Relaxed surfaces of Ti4Al2Bi (I4/mmm)

Miller indices refer to the conventional cell with roughly a = 4.0 Å, c = 30.8 Å. A slab's termination, or an adsorbate's site, needn't be the most stable one. Unless it was free, the lattice is the bulk crystal's, which may come from another functional.

A (001) slab (8 Al, 4 Bi and 16 Ti atoms), relaxed in r2SCAN:
28
Lattice="4.0342 0 0 0 4.0342 0 0 0 42.8999" pbc="T T F"
Bi 2.017 2.017 7.45
Ti 0 0 7.715
Ti 2.017 0 9.77
Ti 0 2.017 9.77
Al 0 0 11.766
Al 2.017 2.017 11.781
Ti 2.017 0 13.751
Ti 0 2.017 13.751
Al 2.017 2.017 15.739
Al 0 0 15.754
Ti 2.017 0 17.71
Ti 0 2.017 17.71
Bi 2.017 2.017 19.864
Ti 0 0 20.153
Ti 2.017 2.017 22.746
Bi 0 0 23.035
Ti 2.017 0 25.188
Ti 0 2.017 25.188
Al 2.017 2.017 27.145
Al 0 0 27.159
Ti 2.017 0 29.148
Ti 0 2.017 29.148
Al 0 0 31.118
Al 2.017 2.017 31.133
Ti 2.017 0 33.128
Ti 0 2.017 33.128
Ti 2.017 2.017 35.183
Bi 0 0 35.447

A (116) slab (40 Al, 20 Bi and 80 Ti atoms), relaxed in r2SCAN:
140
Lattice="5.7053 0 0 0 35.221 0 0 0 26.2177" pbc="T T F"
Bi 0 7.959 6.876
Bi 0 25.57 6.876
Ti 2.853 8.084 7.654
Ti 2.853 25.694 7.654
Ti 1.437 5.525 7.814
Ti 4.268 5.525 7.814
Ti 1.437 23.135 7.814
Ti 4.268 23.135 7.814
Al 0 3.04 7.908
Al 2.853 3.011 7.885
Al 2.853 20.622 7.885
Al 0 20.65 7.908
Ti 1.423 0.657 8.325
Ti 4.282 0.657 8.325
Ti 1.423 18.268 8.325
Ti 4.282 18.268 8.325
Bi 2.853 10.907 8.431
Al 0 15.795 8.407
Al 2.853 15.775 8.402
Bi 2.853 28.518 8.431
Al 0 33.406 8.407
Al 2.853 33.385 8.402
Ti 0 10.507 8.634
Ti 0 28.117 8.634
Ti 1.35 13.38 8.7
Ti 4.355 13.38 8.7
Ti 1.35 30.99 8.7
Ti 4.355 30.99 8.7
Ti 0 6.992 9.709
Ti 0 24.603 9.709
Ti 1.438 4.131 10.149
Ti 4.267 4.131 10.149
Bi 2.853 6.69 10.057
Ti 1.438 21.741 10.149
Ti 4.267 21.741 10.149
Bi 2.853 24.301 10.057
Al 0 1.741 10.453
Al 2.853 1.743 10.464
Al 0 19.352 10.453
Al 2.853 19.353 10.464
Ti 1.427 16.936 10.69
Ti 4.278 16.936 10.69
Ti 1.427 34.546 10.69
Ti 4.278 34.546 10.69
Al 2.853 14.477 10.843
Al 2.853 32.087 10.843
Al 0 14.473 10.873
Al 0 32.083 10.873
Ti 1.448 12.017 11.02
Ti 4.257 12.017 11.02
Ti 1.448 29.627 11.02
Ti 4.257 29.627 11.02
Ti 2.853 9.341 11.072
Ti 2.853 26.951 11.072
Bi 0 9.475 11.23
Bi 0 27.086 11.23
Bi 0 5.382 12.38
Bi 0 22.993 12.38
Ti 2.853 5.491 12.633
Ti 2.853 23.101 12.633
Ti 1.419 2.785 12.66
Ti 4.286 2.785 12.66
Ti 1.419 20.396 12.66
Ti 4.286 20.396 12.66
Al 0 0.385 12.943
Al 2.853 0.377 12.929
Al 0 17.995 12.943
Al 2.853 17.988 12.929
Ti 1.426 15.531 13.109
Ti 4.279 15.531 13.109
Ti 1.426 33.142 13.109
Ti 4.279 33.142 13.109
Al 0 13.074 13.289
Al 2.853 13.067 13.274
Al 0 30.685 13.289
Al 2.853 30.678 13.274
Ti 0 7.961 13.584
Ti 1.433 10.666 13.557
Ti 4.272 10.666 13.557
Ti 0 25.572 13.584
Ti 1.433 28.277 13.557
Ti 4.272 28.277 13.557
Bi 2.853 8.07 13.838
Bi 2.853 25.68 13.838
Bi 2.853 3.976 14.988
Bi 2.853 21.587 14.988
Ti 0 4.111 15.145
Ti 0 21.721 15.145
Ti 1.404 1.435 15.198
Ti 4.301 1.435 15.198
Ti 1.404 19.046 15.198
Ti 4.301 19.046 15.198
Al 2.853 16.589 15.345
Al 2.853 34.2 15.345
Al 0 16.586 15.375
Al 0 34.196 15.375
Ti 1.425 14.127 15.528
Ti 4.28 14.127 15.528
Ti 1.425 31.737 15.528
Ti 4.28 31.737 15.528
Al 0 11.709 15.753
Al 2.853 11.711 15.765
Al 0 29.32 15.753
Al 2.853 29.321 15.765
Ti 1.414 9.321 16.069
Ti 4.291 9.321 16.069
Ti 1.414 26.931 16.069
Ti 4.291 26.931 16.069
Bi 0 6.762 16.161
Bi 0 24.372 16.161
Ti 2.853 6.459 16.508
Ti 2.853 24.07 16.508
Ti 1.502 0.072 17.517
Ti 4.203 0.072 17.517
Ti 1.502 17.683 17.517
Ti 4.203 17.683 17.517
Ti 2.853 2.945 17.584
Ti 2.853 20.555 17.584
Bi 0 2.545 17.786
Al 0 15.287 17.815
Al 2.853 15.267 17.811
Bi 0 20.155 17.786
Al 0 32.898 17.815
Al 2.853 32.877 17.811
Ti 1.429 12.795 17.892
Ti 4.276 12.795 17.892
Ti 1.429 30.405 17.892
Ti 4.276 30.405 17.892
Al 0 10.441 18.332
Al 2.853 10.412 18.31
Al 2.853 28.023 18.31
Al 0 28.051 18.332
Ti 1.415 7.927 18.404
Ti 4.29 7.927 18.404
Ti 1.415 25.538 18.404
Ti 4.29 25.538 18.404
Ti 0 5.368 18.564
Ti 0 22.979 18.564
Bi 2.853 5.492 19.342
Bi 2.853 23.103 19.342

A (118) slab (40 Al, 20 Bi and 80 Ti atoms), relaxed in r2SCAN with the first 28 atoms held:
140
Lattice="5.7053 0 0 0 38.3193 0 0 0 24.6197" pbc="T T F"
Ti 2.853 8.918 11.933
Ti 0 28.078 11.933
Bi 0 9.158 12.111
Bi 2.853 28.318 12.111
Ti 1.426 11.737 12.247
Ti 4.279 11.737 12.247
Ti 1.426 30.897 12.247
Ti 4.279 30.897 12.247
Al 0 14.155 12.264
Al 2.853 14.168 12.274
Ti 1.426 16.611 12.31
Ti 4.279 16.611 12.31
Al 0 19.055 12.346
Al 0 33.328 12.274
Al 2.853 33.315 12.264
Ti 1.426 35.771 12.31
Ti 4.279 35.771 12.31
Al 2.853 38.215 12.346
Ti 1.426 2.326 12.372
Ti 4.279 2.326 12.372
Al 2.853 19.068 12.355
Ti 1.426 21.485 12.372
Ti 4.279 21.485 12.372
Al 0 38.227 12.355
Bi 0 4.905 12.509
Bi 2.853 24.065 12.509
Ti 2.853 5.145 12.687
Ti 0 24.304 12.687
Bi 0 12.57 7.146
Bi 2.853 31.729 7.146
Bi 0 8.241 7.418
Bi 2.853 27.401 7.418
Ti 2.853 12.543 7.549
Ti 0 31.703 7.549
Al 2.853 17.429 7.649
Al 0 36.588 7.649
Al 0 3.2 7.748
Al 2.853 3.17 7.725
Ti 1.473 15.03 7.746
Ti 4.233 15.03 7.746
Al 0 17.423 7.657
Al 0 22.329 7.725
Al 2.853 22.36 7.748
Ti 1.38 34.19 7.746
Ti 4.325 34.19 7.746
Al 2.853 36.582 7.657
Ti 1.422 0.75 7.815
Ti 4.284 0.75 7.815
Ti 1.431 19.91 7.815
Ti 4.274 19.91 7.815
Ti 1.427 5.69 7.985
Ti 4.278 5.69 7.985
Ti 1.425 24.85 7.985
Ti 4.28 24.85 7.985
Ti 2.853 8.259 8.148
Ti 0 27.418 8.148
Ti 0 10.565 9.457
Ti 2.853 29.724 9.457
Bi 2.853 10.761 9.745
Bi 0 29.92 9.745
Ti 1.409 13.368 9.915
Ti 4.296 13.368 9.915
Ti 1.443 32.528 9.915
Ti 4.262 32.528 9.915
Al 0 15.846 9.974
Al 2.853 15.832 9.999
Ti 1.425 18.302 10.022
Ti 4.28 18.302 10.022
Al 0 34.992 9.999
Al 2.853 35.006 9.974
Ti 1.428 37.461 10.022
Ti 4.277 37.461 10.022
Al 0 1.577 10.053
Al 2.853 1.576 10.062
Ti 1.441 4.012 10.11
Ti 4.264 4.012 10.11
Ti 0 6.927 10.123
Al 0 20.736 10.062
Al 2.853 20.736 10.053
Ti 1.412 23.172 10.11
Ti 4.294 23.172 10.11
Ti 2.853 26.086 10.123
Bi 2.853 6.584 10.325
Bi 0 25.744 10.325
Bi 2.853 7.479 14.295
Bi 0 26.639 14.295
Ti 0 7.137 14.497
Ti 1.441 10.051 14.51
Ti 4.264 10.051 14.51
Ti 2.853 26.296 14.497
Ti 1.412 29.21 14.51
Ti 4.294 29.21 14.51
Al 0 12.486 14.566
Al 2.853 12.487 14.557
Ti 1.428 14.921 14.597
Ti 4.277 14.921 14.597
Al 0 17.391 14.62
Al 2.853 17.377 14.645
Al 0 31.647 14.557
Al 2.853 31.646 14.566
Ti 1.425 34.081 14.597
Ti 4.28 34.081 14.597
Al 0 36.536 14.645
Al 2.853 36.551 14.62
Ti 1.409 0.695 14.705
Ti 4.296 0.695 14.705
Ti 1.443 19.855 14.705
Ti 4.262 19.855 14.705
Bi 2.853 3.302 14.875
Bi 0 22.462 14.875
Ti 0 3.498 15.162
Ti 2.853 22.658 15.162
Ti 2.853 5.804 16.472
Ti 0 24.964 16.472
Ti 1.427 8.373 16.634
Ti 4.278 8.373 16.634
Ti 1.425 27.532 16.634
Ti 4.28 27.532 16.634
Ti 1.422 13.313 16.804
Ti 4.284 13.313 16.804
Ti 1.431 32.472 16.804
Ti 4.274 32.472 16.804
Al 0 10.863 16.871
Al 2.853 10.893 16.894
Ti 1.38 18.193 16.874
Ti 4.325 18.193 16.874
Al 2.853 30.022 16.871
Al 0 30.053 16.894
Ti 1.473 37.352 16.874
Ti 4.233 37.352 16.874
Al 0 15.794 16.971
Al 2.853 15.8 16.962
Al 0 34.96 16.962
Al 2.853 34.954 16.971
Ti 2.853 1.52 17.071
Ti 0 20.679 17.071
Bi 0 5.822 17.202
Bi 2.853 24.982 17.202
Bi 0 1.493 17.474
Bi 2.853 20.653 17.474

A (118) slab (40 Al, 20 Bi and 80 Ti atoms), relaxed in r2SCAN with the first 56 atoms held:
140
Lattice="5.7053 0 0 0 38.3193 0 0 0 26.9113" pbc="T T F"
Ti 2.853 8.918 11.933
Ti 0 28.078 11.933
Bi 0 9.158 12.111
Bi 2.853 28.318 12.111
Ti 1.426 11.737 12.247
Ti 4.279 11.737 12.247
Ti 1.426 30.897 12.247
Ti 4.279 30.897 12.247
Al 0 14.155 12.264
Al 2.853 14.168 12.274
Ti 1.426 16.611 12.31
Ti 4.279 16.611 12.31
Al 0 19.055 12.346
Al 0 33.328 12.274
Al 2.853 33.315 12.264
Ti 1.426 35.771 12.31
Ti 4.279 35.771 12.31
Al 2.853 38.215 12.346
Ti 1.426 2.326 12.372
Ti 4.279 2.326 12.372
Al 2.853 19.068 12.355
Ti 1.426 21.485 12.372
Ti 4.279 21.485 12.372
Al 0 38.227 12.355
Bi 0 4.905 12.509
Bi 2.853 24.065 12.509
Ti 2.853 5.145 12.687
Ti 0 24.304 12.687
Ti 0 7.219 14.225
Ti 2.853 26.379 14.225
Bi 2.853 7.459 14.402
Bi 0 26.619 14.402
Ti 1.426 10.038 14.539
Ti 4.279 10.038 14.539
Ti 1.426 29.198 14.539
Ti 4.279 29.198 14.539
Al 0 12.469 14.565
Al 2.853 12.456 14.556
Ti 1.426 14.912 14.601
Ti 4.279 14.912 14.601
Al 0 17.369 14.647
Al 2.853 17.356 14.637
Al 0 31.616 14.556
Al 2.853 31.629 14.565
Ti 1.426 34.072 14.601
Ti 4.279 34.072 14.601
Al 0 36.516 14.637
Al 2.853 36.528 14.647
Ti 1.426 0.627 14.664
Ti 4.279 0.627 14.664
Ti 1.426 19.787 14.664
Ti 4.279 19.787 14.664
Bi 2.853 3.206 14.8
Bi 0 22.366 14.8
Ti 0 3.446 14.978
Ti 2.853 22.605 14.978
Bi 2.853 31.761 7.135
Bi 0 8.282 7.448
Ti 0 31.689 7.609
Al 2.853 36.64 7.65
Al 0 36.658 7.643
Al 0 3.242 7.742
Al 2.853 3.213 7.715
Ti 1.373 34.258 7.713
Ti 4.332 34.258 7.713
Ti 1.422 0.805 7.817
Ti 4.283 0.805 7.817
Ti 1.425 5.723 7.99
Ti 4.28 5.723 7.99
Ti 2.853 8.299 8.174
Ti 0 10.464 9.626
Bi 2.853 10.87 9.568
Bi 0 29.868 9.724
Ti 2.853 30.133 9.687
Al 0 15.732 9.941
Bi 0 25.739 9.906
Ti 1.435 32.572 9.891
Ti 4.27 32.572 9.891
Ti 1.35 13.304 10.021
Ti 4.356 13.304 10.021
Al 2.853 15.699 9.951
Al 0 20.642 10
Al 2.853 20.633 10.013
Al 0 35.031 9.995
Al 2.853 35.038 9.968
Ti 1.428 37.497 10.022
Ti 4.277 37.497 10.022
Al 0 1.6 10.055
Al 2.853 1.599 10.065
Ti 1.443 4.029 10.108
Ti 4.262 4.029 10.108
Ti 0 6.929 10.15
Ti 1.422 18.21 10.118
Ti 4.284 18.21 10.118
Ti 1.377 23.114 10.235
Ti 4.329 23.114 10.235
Bi 2.853 6.592 10.329
Ti 2.853 25.943 10.505
Ti 0 24.741 16.406
Bi 0 5.771 16.583
Ti 1.476 27.57 16.677
Ti 4.229 27.57 16.677
Ti 2.853 5.436 16.762
Ti 1.41 8.335 16.803
Ti 4.296 8.335 16.803
Al 0 10.765 16.847
Ti 1.431 32.473 16.793
Ti 4.274 32.473 16.793
Al 2.853 10.764 16.856
Ti 1.425 13.187 16.89
Ti 4.281 13.187 16.89
Al 0 15.646 16.943
Al 2.853 15.653 16.917
Al 2.853 30.042 16.911
Al 0 30.051 16.898
Ti 1.503 37.379 16.89
Ti 4.202 37.379 16.89
Ti 1.418 18.112 17.02
Ti 4.287 18.112 17.02
Bi 2.853 24.945 17.005
Al 0 34.984 16.96
Al 2.853 34.951 16.97
Ti 0 20.551 17.224
Bi 2.853 20.816 17.187
Bi 0 1.495 17.344
Ti 2.853 1.9 17.285
Ti 0 4.064 18.74
Ti 1.427 6.641 18.922
Ti 4.278 6.641 18.922
Ti 1.431 11.56 19.094
Ti 4.275 11.56 19.094
Al 2.853 9.122 19.17
Al 0 9.151 19.196
Ti 1.479 16.427 19.198
Ti 4.226 16.427 19.198
Al 0 14.043 19.261
Al 2.853 14.026 19.269
Ti 2.853 18.996 19.303
Bi 2.853 4.082 19.464
Bi 0 18.922 19.777

A (115) slab (32 Al, 16 Bi and 64 Ti atoms, net moment 5.1 μB), relaxed in r2SCAN with the first 42 atoms held:
112
Lattice="5.7053 0 0 2.8526 33.9265 0 0 0 25.0956" pbc="T T F"
Al 2.853 18.164 10.794
Al 5.705 18.179 10.8
Ti 4.279 28.541 10.886
Ti 7.132 28.541 10.886
Ti 5.705 25.717 11.15
Bi 5.705 5.54 11.232
Ti 1.426 15.764 11.254
Ti 4.279 15.764 11.254
Bi 2.853 25.988 11.275
Ti 2.853 5.811 11.358
Ti 1.426 2.987 11.621
Ti 4.279 2.987 11.621
Al 2.853 13.349 11.707
Al 5.705 13.364 11.714
Al 2.853 0.601 12.088
Al 5.705 0.616 12.095
Ti 1.426 10.978 12.18
Ti 4.279 10.978 12.18
Ti 5.705 8.154 12.444
Bi 2.853 21.904 12.527
Ti 4.279 32.128 12.548
Ti 7.132 32.128 12.548
Bi 2.853 8.425 12.569
Ti 5.705 22.174 12.652
Ti 4.279 19.35 12.915
Ti 7.132 19.35 12.915
Al 2.853 29.727 13.008
Al 5.705 29.713 13.001
Al 2.853 16.979 13.389
Al 5.705 16.965 13.382
Ti 4.279 27.342 13.474
Ti 7.132 27.342 13.474
Ti 2.853 24.518 13.738
Bi 2.853 4.341 13.821
Ti 1.426 14.565 13.842
Ti 4.279 14.565 13.842
Ti 5.705 4.612 13.946
Bi 5.705 24.789 13.863
Ti 1.426 1.787 14.21
Ti 4.279 1.787 14.21
Al 2.853 12.165 14.302
Al 5.705 12.15 14.295
Bi 2.853 24.185 6.878
Ti 1.443 0.472 7.542
Ti 4.262 0.472 7.542
Ti 5.705 24.354 7.6
Al 2.853 32.026 7.8
Al 5.705 31.98 7.818
Ti 4.278 21.789 7.929
Ti 7.132 21.789 7.929
Al 2.853 19.297 8.198
Al 5.705 19.267 8.185
Bi 2.853 6.686 8.32
Bi 5.705 27.173 8.424
Ti 4.188 29.656 8.404
Ti 7.222 29.656 8.404
Ti 2.853 26.758 8.573
Ti 1.429 16.911 8.763
Ti 4.277 16.911 8.763
Ti 5.705 6.928 8.864
Ti 1.476 4.198 9.143
Ti 4.229 4.198 9.143
Al 5.705 14.413 9.114
Al 2.853 14.452 9.076
Al 2.853 1.802 9.516
Al 5.705 1.812 9.482
Bi 5.705 9.676 9.681
Ti 1.541 12.115 9.675
Ti 4.164 12.115 9.675
Ti 2.853 23.414 9.785
Ti 2.853 9.302 9.892
Bi 5.705 23.11 10.048
Ti 4.281 33.34 9.976
Ti 7.13 33.34 9.976
Ti 4.292 20.561 10.352
Ti 7.118 20.561 10.352
Al 2.853 30.928 10.444
Al 5.705 30.917 10.41
Al 5.705 33.326 14.625
Ti 1.419 9.776 14.716
Ti 4.287 9.776 14.716
Al 2.853 33.341 14.655
Bi 5.705 7.232 15.057
Ti 4.268 30.945 15.121
Ti 7.143 30.945 15.121
Ti 2.853 21.034 15.205
Ti 2.853 6.903 15.308
Ti 1.542 18.209 15.424
Ti 4.163 18.209 15.424
Bi 5.705 20.647 15.42
Al 2.853 28.592 15.668
Al 5.705 28.589 15.667
Ti 4.225 26.145 15.904
Ti 7.186 26.145 15.904
Al 2.853 15.87 16.019
Al 5.705 15.911 15.982
Ti 5.705 23.392 16.227
Ti 1.425 13.406 16.33
Ti 4.28 13.406 16.33
Ti 2.853 3.54 16.517
Ti 1.519 0.606 16.695
Ti 4.186 0.606 16.695
Bi 5.705 3.088 16.689
Bi 2.853 23.661 16.772
Al 2.853 11.015 16.897
Al 5.705 11.016 16.93
Al 5.705 32.195 17.129
Al 2.853 32.252 17.127
Ti 1.459 8.559 17.18
Ti 4.246 8.559 17.18
Ti 5.705 5.89 17.464
Bi 2.853 6.124 18.203

A (115) slab (32 Al, 16 Bi and 64 Ti atoms, net moment 5 μB), relaxed in r2SCAN with the first 46 atoms held:
112
Lattice="5.7053 0 0 2.8526 33.9265 0 0 0 25.5343" pbc="T T F"
Ti 4.279 25.347 10.766
Ti 7.132 25.347 10.766
Al 2.853 1.797 10.858
Al 5.705 1.783 10.851
Al 2.853 22.961 11.232
Al 5.705 22.976 11.239
Ti 4.279 33.338 11.325
Ti 7.132 33.338 11.325
Ti 5.705 30.514 11.588
Bi 5.705 10.337 11.671
Ti 4.279 20.561 11.692
Ti 7.132 20.561 11.692
Bi 2.853 30.785 11.714
Ti 2.853 10.608 11.796
Ti 1.426 7.784 12.06
Ti 4.279 7.784 12.06
Al 2.853 18.147 12.146
Al 5.705 18.161 12.152
Al 2.853 5.398 12.527
Al 5.705 5.413 12.533
Ti 1.426 15.775 12.619
Ti 4.279 15.775 12.619
Ti 5.705 12.951 12.882
Ti 1.426 2.998 12.986
Ti 4.279 2.998 12.986
Bi 2.853 13.222 13.008
Bi 2.853 26.701 12.965
Ti 5.705 26.972 13.091
Al 2.853 0.584 13.44
Al 5.705 0.598 13.446
Ti 4.279 24.147 13.354
Ti 7.132 24.147 13.354
Al 2.853 21.776 13.827
Al 5.705 21.762 13.821
Ti 4.279 32.139 13.913
Ti 7.132 32.139 13.913
Ti 2.853 29.315 14.176
Bi 2.853 9.138 14.259
Ti 4.279 19.362 14.281
Ti 7.132 19.362 14.281
Bi 5.705 29.586 14.302
Ti 5.705 9.409 14.385
Ti 1.426 6.585 14.648
Ti 4.279 6.585 14.648
Al 5.705 16.947 14.734
Al 2.853 16.962 14.741
Bi 2.853 28.98 7.304
Al 2.853 7.639 7.472
Al 5.705 7.725 7.493
Ti 1.413 5.325 7.941
Ti 4.292 5.325 7.941
Ti 5.705 29.131 8.028
Al 5.705 2.857 8.239
Al 2.853 2.834 8.262
Ti 4.278 26.583 8.354
Ti 7.133 26.583 8.354
Al 2.853 24.083 8.621
Al 5.705 24.058 8.61
Ti 1.345 0.498 8.824
Ti 4.36 0.498 8.824
Bi 2.853 11.538 8.794
Bi 5.705 31.948 8.86
Ti 2.853 31.549 9.004
Ti 4.278 21.705 9.201
Ti 7.133 21.705 9.201
Ti 5.705 11.671 9.275
Ti 1.457 9.011 9.482
Ti 4.248 9.011 9.482
Al 2.853 19.244 9.52
Al 5.705 19.207 9.553
Al 2.853 6.603 9.973
Al 5.705 6.609 9.97
Bi 5.705 14.449 10.126
Ti 1.539 16.905 10.115
Ti 4.166 16.905 10.115
Ti 2.853 28.21 10.212
Ti 2.853 14.115 10.343
Ti 1.425 4.198 10.4
Ti 4.28 4.198 10.4
Bi 5.705 27.898 10.483
Al 2.853 4.203 15.052
Al 5.705 4.211 15.108
Ti 1.413 14.563 15.183
Ti 4.292 14.563 15.183
Ti 1.419 1.845 15.522
Ti 4.287 1.845 15.522
Bi 5.705 12.015 15.484
Ti 2.853 25.835 15.645
Ti 2.853 11.727 15.718
Ti 4.163 23.011 15.86
Ti 7.247 23.011 15.86
Bi 5.705 25.449 15.86
Al 2.853 33.44 16.075
Al 5.705 33.43 16.06
Ti 4.219 30.964 16.334
Ti 7.191 30.964 16.334
Al 5.705 20.714 16.421
Al 2.853 20.674 16.457
Ti 5.705 28.194 16.672
Ti 4.277 18.214 16.772
Ti 7.134 18.214 16.772
Ti 2.853 8.272 16.941
Ti 1.529 5.449 17.063
Ti 4.176 5.449 17.063
Bi 5.705 7.916 17.109
Bi 2.853 28.471 17.211
Al 2.853 15.825 17.337
Al 5.705 15.854 17.352
Ti 1.429 13.329 17.604
Ti 4.276 13.329 17.604
Ti 5.705 10.739 17.915
Bi 2.853 10.905 18.615

A (114) slab (32 Al, 16 Bi and 64 Ti atoms, net moment 1.2 μB), relaxed in r2SCAN with the first 40 atoms held:
112
Lattice="5.7053 0 0 0 32.8294 0 0 0 25.4047" pbc="T T F"
Ti 1.426 2.219 10.756
Ti 4.279 2.219 10.756
Ti 1.426 18.634 10.756
Ti 4.279 18.634 10.756
Ti 2.853 7.435 11.169
Ti 0 23.85 11.169
Bi 0 7.715 11.273
Bi 2.853 24.13 11.273
Al 0 16.307 11.415
Al 2.853 16.292 11.41
Al 0 32.707 11.41
Al 2.853 32.722 11.415
Ti 1.426 13.936 12.057
Ti 4.279 13.936 12.057
Ti 1.426 30.351 12.057
Ti 4.279 30.351 12.057
Al 0 11.58 12.705
Al 2.853 11.565 12.7
Al 0 27.979 12.7
Al 2.853 27.994 12.705
Bi 0 3.742 12.842
Bi 2.853 20.157 12.842
Ti 2.853 4.022 12.946
Ti 0 20.437 12.946
Ti 1.426 1.228 13.431
Ti 4.279 1.228 13.431
Ti 1.426 9.238 13.358
Ti 4.279 9.238 13.358
Ti 1.426 17.642 13.431
Ti 4.279 17.642 13.431
Ti 1.426 25.653 13.358
Ti 4.279 25.653 13.358
Ti 0 6.444 13.844
Ti 2.853 22.858 13.844
Bi 2.853 6.723 13.947
Bi 0 23.138 13.947
Al 0 15.301 14.085
Al 2.853 15.316 14.09
Al 0 31.731 14.09
Al 2.853 31.716 14.085
Bi 0 5.618 7.115
Bi 2.853 21.997 7.093
Al 0 29.854 7.506
Al 2.853 29.91 7.505
Ti 0 22.313 7.739
Ti 2.853 5.903 7.753
Ti 1.514 27.607 8.099
Ti 4.191 27.607 8.099
Ti 1.353 11.146 8.185
Ti 4.353 11.146 8.185
Ti 1.386 3.237 8.252
Ti 4.32 3.237 8.252
Bi 2.853 8.699 8.29
Ti 1.464 19.63 8.254
Ti 4.241 19.63 8.254
Bi 0 25.134 8.256
Ti 0 8.356 8.539
Ti 2.853 24.702 8.526
Al 0 0.807 8.677
Al 2.853 0.806 8.672
Al 0 17.181 8.708
Al 2.853 17.185 8.696
Ti 1.434 14.885 9.45
Ti 4.271 14.885 9.45
Ti 1.415 31.32 9.401
Ti 4.29 31.32 9.401
Ti 0 5.038 10.106
Al 0 12.54 10.102
Al 2.853 12.539 10.061
Ti 2.853 21.451 10.088
Al 0 28.955 10.055
Al 2.853 28.963 10.085
Bi 2.853 4.751 10.26
Bi 0 21.16 10.253
Ti 1.447 10.162 10.642
Ti 4.258 10.162 10.642
Ti 1.402 26.56 10.625
Ti 4.304 26.56 10.625
Ti 1.425 12.953 14.739
Ti 4.28 12.953 14.739
Ti 1.43 29.344 14.72
Ti 4.275 29.344 14.72
Al 0 10.581 15.347
Al 2.853 10.58 15.353
Al 0 26.986 15.368
Al 2.853 26.989 15.359
Ti 0 3.094 15.566
Ti 2.853 19.522 15.576
Bi 2.853 2.771 15.763
Bi 0 19.162 15.789
Ti 1.47 24.635 15.925
Ti 4.235 24.635 15.925
Ti 1.346 0.312 16.008
Ti 4.36 0.312 16.008
Ti 1.38 8.213 16.025
Ti 4.325 8.213 16.025
Ti 1.513 16.712 16.008
Ti 4.193 16.712 16.008
Ti 2.853 5.569 16.45
Ti 0 21.958 16.425
Al 2.853 14.434 16.818
Al 0 14.47 16.801
Al 0 30.845 16.797
Al 2.853 30.876 16.784
Bi 0 5.762 16.925
Bi 2.853 22.239 16.95
Ti 1.431 28.474 17.202
Ti 4.274 28.474 17.202
Ti 1.428 12.012 17.288
Ti 4.277 12.012 17.288
Al 0 9.727 17.909
Al 2.853 9.667 17.892

A (114) slab (32 Al, 16 Bi and 64 Ti atoms), relaxed in r2SCAN with the first 44 atoms held:
112
Lattice="5.7053 0 0 0 32.8294 0 0 0 25.2619" pbc="T T F"
Ti 1.426 3.21 10.614
Ti 4.279 3.21 10.614
Ti 1.426 19.625 10.614
Ti 4.279 19.625 10.614
Ti 0 8.427 11.026
Ti 2.853 24.841 11.026
Bi 2.853 8.706 11.13
Bi 0 25.121 11.13
Al 0 0.884 11.273
Al 2.853 0.869 11.267
Al 0 17.284 11.267
Al 2.853 17.299 11.273
Ti 1.426 14.927 11.915
Ti 4.279 14.927 11.915
Ti 1.426 31.342 11.915
Ti 4.279 31.342 11.915
Al 0 12.556 12.557
Al 2.853 12.571 12.562
Al 0 28.986 12.562
Al 2.853 28.971 12.557
Bi 2.853 4.734 12.7
Bi 0 21.149 12.7
Ti 0 5.014 12.803
Ti 2.853 21.428 12.803
Ti 1.426 10.23 13.216
Ti 4.279 10.23 13.216
Ti 1.426 26.644 13.216
Ti 4.279 26.644 13.216
Ti 1.426 2.219 13.289
Ti 4.279 2.219 13.289
Ti 1.426 18.634 13.289
Ti 4.279 18.634 13.289
Ti 2.853 7.435 13.701
Ti 0 23.85 13.701
Bi 0 7.715 13.805
Bi 2.853 24.13 13.805
Al 0 16.307 13.947
Al 2.853 16.292 13.942
Al 0 32.707 13.942
Al 2.853 32.722 13.947
Ti 1.426 13.936 14.589
Ti 4.279 13.936 14.589
Ti 1.426 30.351 14.589
Ti 4.279 30.351 14.589
Bi 2.853 6.593 6.978
Bi 0 23.008 6.978
Ti 0 6.892 7.602
Ti 2.853 23.306 7.602
Ti 1.506 12.127 8.041
Ti 4.199 12.127 8.041
Ti 1.347 28.542 8.041
Ti 4.358 28.542 8.041
Ti 1.469 4.203 8.117
Ti 4.236 4.203 8.117
Bi 0 9.684 8.143
Ti 1.384 20.618 8.117
Ti 4.322 20.618 8.117
Bi 2.853 26.099 8.143
Ti 2.853 9.343 8.396
Ti 0 25.757 8.396
Al 0 1.754 8.57
Al 2.853 1.758 8.559
Al 0 18.173 8.559
Al 2.853 18.169 8.57
Ti 1.416 15.871 9.312
Ti 4.29 15.871 9.312
Ti 1.437 32.286 9.312
Ti 4.268 32.286 9.312
Al 0 13.522 9.917
Al 2.853 29.937 9.917
Ti 2.853 6.015 9.969
Al 2.853 13.526 9.958
Ti 0 22.429 9.969
Al 0 29.941 9.958
Bi 0 5.735 10.111
Bi 2.853 22.15 10.111
Ti 1.406 11.145 10.497
Ti 4.299 11.145 10.497
Ti 1.447 27.56 10.497
Ti 4.259 27.56 10.497
Al 0 11.575 15.208
Al 2.853 11.579 15.203
Al 0 27.993 15.203
Al 2.853 27.99 15.208
Ti 2.853 4.089 15.424
Ti 0 20.504 15.424
Bi 0 3.783 15.63
Bi 2.853 20.197 15.63
Ti 1.508 1.32 15.866
Ti 4.197 1.32 15.866
Ti 1.454 9.222 15.878
Ti 4.251 9.222 15.878
Ti 1.345 17.735 15.866
Ti 4.361 17.735 15.866
Ti 1.399 25.636 15.878
Ti 4.307 25.636 15.878
Ti 0 6.608 16.318
Ti 2.853 23.023 16.318
Al 0 15.43 16.615
Al 2.853 15.457 16.604
Al 2.853 31.845 16.615
Al 0 31.872 16.604
Bi 2.853 6.772 16.78
Bi 0 23.187 16.78
Ti 1.419 13.003 17.134
Ti 4.286 13.003 17.134
Ti 1.433 29.418 17.134
Ti 4.272 29.418 17.134
Al 0 10.643 17.764
Al 2.853 10.723 17.775
Al 0 27.138 17.775
Al 2.853 27.058 17.764
